Relaxed structures: P63mc GaN(10-10) on P63mc BeO(10-10)

4 cells of GaN(10-10) on 6 of BeO(10-10), with [0001] along [1-210]; the film is strained by +3.8% and +2.9% in the plane and −1.8% along its normal. The learned potential PET-MAD placed the film on the substrate, for up to three pairs of terminations. DFT then relaxed up to 6 Å on each side of the interface, with the rest of the substrate held and the rest of the film rigid, and the same atoms of each slab alone.

The interface (84 Be, 56 Ga, 56 N and 84 O atoms), relaxed in r2SCAN+rVV10:
280
Lattice="5.3774 0 0 0 13.0987 0 0 0 48" pbc="T T F"
O 2.688 2.743 7.185
O 5.376 2.743 7.185
O 2.688 7.109 7.185
O 5.376 7.109 7.185
O 2.688 11.475 7.185
O 5.376 11.475 7.185
Be 2.687 4.226 7.408
Be 5.376 4.226 7.408
Be 2.687 8.592 7.408
Be 5.376 8.592 7.408
Be 2.687 12.959 7.408
Be 5.376 12.959 7.408
Be 1.344 2.197 7.82
Be 4.032 2.197 7.82
Be 1.344 6.563 7.82
Be 4.032 6.563 7.82
Be 1.344 10.929 7.82
Be 4.032 10.929 7.82
O 1.342 0.538 7.885
O 4.031 0.538 7.885
O 1.342 4.905 7.885
O 4.031 4.905 7.885
O 1.342 9.271 7.885
O 4.031 9.271 7.885
O 1.343 2.722 9.478
O 4.032 2.722 9.478
Be 1.344 4.351 9.509
Be 4.033 4.351 9.509
O 1.343 7.088 9.478
O 4.032 7.088 9.478
Be 1.344 8.717 9.509
Be 4.033 8.717 9.509
O 1.343 11.454 9.478
O 4.032 11.454 9.478
Be 1.344 13.084 9.509
Be 4.033 13.084 9.509
O 0 0.537 10.236
O 2.689 0.537 10.236
Be 0 2.193 10.23
Be 2.688 2.193 10.23
O 0 4.903 10.236
O 2.689 4.903 10.236
Be 0 6.559 10.23
Be 2.688 6.559 10.23
O 0 9.27 10.236
O 2.689 9.27 10.236
Be 0 10.925 10.23
Be 2.688 10.925 10.23
Be 0 0 11.791
Be 2.689 0 11.791
O 0 2.716 11.791
O 2.689 2.716 11.791
Be 0 4.366 11.791
Be 2.689 4.366 11.791
O 0 7.082 11.791
O 2.689 7.082 11.791
Be 0 8.732 11.791
Be 2.689 8.732 11.791
O 0 11.448 11.791
O 2.689 11.448 11.791
O 1.344 0.533 12.567
O 4.033 0.533 12.567
Be 1.344 2.183 12.567
Be 4.033 2.183 12.567
O 1.344 4.899 12.567
O 4.033 4.899 12.567
Be 1.344 6.549 12.567
Be 4.033 6.549 12.567
O 1.344 9.265 12.567
O 4.033 9.265 12.567
Be 1.344 10.915 12.567
Be 4.033 10.915 12.567
Be 1.344 0 14.119
Be 4.033 0 14.119
O 1.344 2.716 14.119
O 4.033 2.716 14.119
Be 1.344 4.366 14.119
Be 4.033 4.366 14.119
O 1.344 7.082 14.119
O 4.033 7.082 14.119
Be 1.344 8.732 14.119
Be 4.033 8.732 14.119
O 1.344 11.448 14.119
O 4.033 11.448 14.119
O 0 0.533 14.895
O 2.689 0.533 14.895
Be 0 2.183 14.895
Be 2.689 2.183 14.895
O 0 4.899 14.895
O 2.689 4.899 14.895
Be 0 6.549 14.895
Be 2.689 6.549 14.895
O 0 9.265 14.895
O 2.689 9.265 14.895
Be 0 10.915 14.895
Be 2.689 10.915 14.895
Be 0 0 16.448
Be 2.689 0 16.448
O 0 2.716 16.448
O 2.689 2.716 16.448
Be 0 4.366 16.448
Be 2.689 4.366 16.448
O 0 7.082 16.448
O 2.689 7.082 16.448
Be 0 8.732 16.448
Be 2.689 8.732 16.448
O 0 11.448 16.448
O 2.689 11.448 16.448
O 1.344 0.533 17.224
O 4.033 0.533 17.224
Be 1.344 2.183 17.224
Be 4.033 2.183 17.224
O 1.344 4.899 17.224
O 4.033 4.899 17.224
Be 1.344 6.549 17.224
Be 4.033 6.549 17.224
O 1.344 9.265 17.224
O 4.033 9.265 17.224
Be 1.344 10.915 17.224
Be 4.033 10.915 17.224
Be 1.345 0.004 18.772
Be 4.032 0.012 18.795
O 1.351 2.714 18.799
O 4.037 2.724 18.782
Be 1.344 4.36 18.774
Be 4.029 4.376 18.789
O 1.346 7.085 18.778
O 4.032 7.087 18.78
Be 1.343 8.747 18.779
Be 4.03 8.754 18.79
O 1.354 11.448 18.779
O 4.035 11.457 18.785
O 0.018 0.541 19.532
O 2.667 0.539 19.539
Be 5.358 2.174 19.543
O 0.017 4.904 19.534
O 2.663 4.904 19.538
Be 2.694 6.538 19.509
Be 5.375 6.539 19.505
O 0.01 9.27 19.535
O 2.671 9.275 19.542
Be 2.714 10.915 19.549
Be 5.37 10.911 19.531
Be 2.727 2.172 19.554
Be 5.329 4.36 21.147
O 0.011 7.102 21.113
O 2.691 7.109 21.132
O 0.061 11.453 21.102
Be 5.373 13.092 21.134
O 0.002 2.726 21.15
O 2.733 2.721 21.178
Be 2.718 4.35 21.163
Be 2.726 8.777 21.171
Be 5.321 8.774 21.16
O 2.673 11.455 21.173
Be 2.683 13.092 21.155
Be 1.371 2.104 21.498
Be 1.362 10.737 21.541
Be 1.353 6.454 21.581
O 4.025 0.455 21.703
O 4.017 4.97 21.687
Be 4.044 6.467 21.686
O 4.022 9.383 21.742
O 1.329 0.642 21.919
O 1.331 4.945 21.927
O 1.327 9.237 21.916
Be 4.109 10.927 21.999
Be 4.125 1.943 22.07
N 4.439 1.751 23.82
N 4.421 11.406 23.754
Ga 0.952 1.553 24.002
Ga 1.024 4.891 23.954
Ga 0.987 8.266 24.005
N 4.525 8.125 24.065
Ga 0.88 11.453 24.219
N 4.591 4.925 24.271
Ga 3.761 0.022 24.551
N 1.792 3.204 24.636
N 1.817 6.585 24.622
Ga 3.785 9.761 24.677
N 1.753 13.066 24.736
Ga 3.797 3.316 24.756
Ga 3.821 6.54 24.796
N 1.784 9.866 24.756
Ga 1.051 3.274 26.538
Ga 1.049 6.544 26.526
N 4.439 13.091 26.479
Ga 1.062 0.009 26.619
N 4.444 3.228 26.628
Ga 1.061 9.809 26.625
N 4.447 9.85 26.571
N 4.449 6.565 26.676
N 1.758 1.636 27.415
Ga 3.768 1.612 27.43
N 1.761 4.905 27.384
Ga 3.781 4.901 27.436
N 1.763 8.179 27.414
Ga 3.774 8.199 27.444
N 1.76 11.467 27.429
Ga 3.772 11.473 27.417
Ga 1.074 1.635 29.254
N 4.447 1.635 29.271
Ga 1.074 4.909 29.254
N 4.447 4.91 29.271
Ga 1.074 8.184 29.254
N 4.447 8.184 29.271
Ga 1.074 11.459 29.254
N 4.447 11.459 29.271
N 1.757 -0.001 30.125
N 1.757 3.274 30.125
Ga 3.762 3.271 30.142
N 1.757 6.548 30.125
Ga 3.762 6.546 30.142
N 1.757 9.823 30.125
Ga 3.762 9.821 30.142
Ga 3.762 13.095 30.142
Ga 1.074 3.272 31.959
N 4.447 3.272 31.976
Ga 1.074 6.547 31.959
N 4.447 6.547 31.976
Ga 1.074 9.821 31.959
N 4.447 9.822 31.976
Ga 1.074 13.096 31.959
N 4.447 13.096 31.976
N 1.757 1.636 32.831
Ga 3.762 1.634 32.848
N 1.757 4.911 32.831
Ga 3.762 4.909 32.848
N 1.757 8.186 32.831
Ga 3.762 8.183 32.848
N 1.757 11.46 32.831
Ga 3.762 11.458 32.848
Ga 1.074 1.635 34.665
N 4.447 1.635 34.681
Ga 1.074 4.909 34.665
N 4.447 4.91 34.681
Ga 1.074 8.184 34.665
N 4.447 8.184 34.681
Ga 1.074 11.459 34.665
N 4.447 11.459 34.681
N 1.757 -0.001 35.536
N 1.757 3.274 35.536
N 1.757 6.548 35.536
N 1.757 9.823 35.536
Ga 3.762 3.271 35.553
Ga 3.762 6.546 35.553
Ga 3.762 9.821 35.553
Ga 3.762 13.095 35.553
Ga 1.094 3.271 37.381
N 4.455 3.271 37.394
Ga 1.094 6.546 37.381
N 4.455 6.546 37.394
Ga 1.094 9.821 37.381
N 4.455 9.821 37.394
Ga 1.094 13.095 37.381
N 4.455 13.095 37.394
N 1.758 1.634 38.229
Ga 3.745 1.635 38.204
N 1.758 4.909 38.229
Ga 3.745 4.909 38.204
N 1.758 8.183 38.229
Ga 3.745 8.184 38.204
N 1.758 11.458 38.229
Ga 3.745 11.459 38.204
N 4.481 1.634 40.12
N 4.481 4.909 40.12
N 4.481 8.184 40.12
N 4.481 11.459 40.12
Ga 1.113 1.634 40.155
Ga 1.113 4.909 40.155
Ga 1.113 8.184 40.155
Ga 1.113 11.459 40.155
Ga 3.612 3.272 40.655
Ga 3.612 6.547 40.655
Ga 3.612 9.821 40.655
Ga 3.612 13.096 40.655
N 1.799 3.271 40.862
N 1.799 6.546 40.862
N 1.799 9.821 40.862
N 1.799 13.095 40.862

The strained slab of P63mc GaN(10-10) alone (56 Ga and 56 N atoms), relaxed in r2SCAN+rVV10:
112
Lattice="5.3774 0 0 0 13.0987 0 0 0 30.24" pbc="T T F"
N 4.505 1.664 6.674
N 4.505 4.939 6.674
N 4.505 8.213 6.674
N 4.505 11.488 6.674
Ga 0.942 1.664 6.863
Ga 0.942 4.939 6.863
Ga 0.943 8.213 6.863
Ga 0.943 11.488 6.863
N 1.811 0.027 7.405
Ga 3.819 0.027 7.366
N 1.811 3.301 7.406
Ga 3.819 3.301 7.367
N 1.811 6.576 7.405
Ga 3.819 6.576 7.366
N 1.811 9.851 7.405
Ga 3.819 9.851 7.366
Ga 1.074 0.027 9.313
N 4.465 0.026 9.299
Ga 1.074 3.301 9.313
N 4.464 3.301 9.299
Ga 1.074 6.576 9.313
N 4.464 6.576 9.299
Ga 1.074 9.851 9.313
N 4.465 9.85 9.299
N 1.784 1.664 10.131
Ga 3.801 1.664 10.14
N 1.784 4.939 10.13
Ga 3.801 4.939 10.14
N 1.784 8.213 10.13
Ga 3.801 8.213 10.14
N 1.784 11.488 10.131
Ga 3.801 11.488 10.14
Ga 1.094 1.664 11.971
N 4.466 1.664 11.987
Ga 1.094 4.939 11.971
N 4.466 4.939 11.987
Ga 1.094 8.213 11.971
N 4.466 8.213 11.987
Ga 1.094 11.488 11.971
N 4.466 11.488 11.987
N 1.777 0.028 12.842
N 1.777 3.303 12.842
N 1.777 6.577 12.842
N 1.777 9.852 12.842
Ga 3.782 0.026 12.859
Ga 3.782 3.301 12.859
Ga 3.782 6.575 12.859
Ga 3.782 9.85 12.859
Ga 1.094 0.027 14.676
N 4.466 0.027 14.693
Ga 1.094 3.301 14.676
N 4.466 3.301 14.693
Ga 1.094 6.576 14.676
N 4.466 6.576 14.693
Ga 1.094 9.851 14.676
N 4.466 9.851 14.693
N 1.777 1.665 15.547
N 1.777 4.94 15.547
N 1.777 8.215 15.547
N 1.777 11.489 15.547
Ga 3.782 1.663 15.564
Ga 3.782 4.938 15.564
Ga 3.782 8.213 15.564
Ga 3.782 11.487 15.564
Ga 1.094 1.664 17.381
N 4.466 1.664 17.398
Ga 1.094 4.939 17.381
N 4.466 4.939 17.398
Ga 1.094 8.213 17.381
N 4.466 8.213 17.398
Ga 1.094 11.488 17.381
N 4.466 11.488 17.398
N 1.777 0.028 18.252
Ga 3.782 0.026 18.269
N 1.777 3.303 18.252
Ga 3.782 3.301 18.269
N 1.777 6.577 18.252
Ga 3.782 6.575 18.269
Ga 3.782 9.85 18.269
N 1.777 9.852 18.252
Ga 1.113 0.026 20.098
N 4.475 0.026 20.11
Ga 1.113 3.301 20.098
N 4.475 3.3 20.11
Ga 1.113 6.575 20.098
N 4.475 6.575 20.11
N 4.475 9.85 20.11
Ga 1.113 9.85 20.098
N 1.777 1.663 20.945
Ga 3.764 1.664 20.921
N 1.777 4.938 20.945
Ga 3.764 4.939 20.921
N 1.777 8.213 20.945
Ga 3.764 8.213 20.921
N 1.777 11.487 20.945
Ga 3.764 11.488 20.921
N 4.5 1.664 22.836
N 4.5 4.938 22.836
N 4.5 8.213 22.836
N 4.5 11.488 22.836
Ga 1.132 1.664 22.871
Ga 1.132 4.938 22.871
Ga 1.132 8.213 22.871
Ga 1.132 11.488 22.871
Ga 3.632 0.027 23.372
Ga 3.632 3.301 23.372
Ga 3.632 6.576 23.372
Ga 3.632 9.851 23.372
N 1.818 0.026 23.579
N 1.818 3.3 23.579
N 1.818 6.575 23.579
N 1.818 9.85 23.579
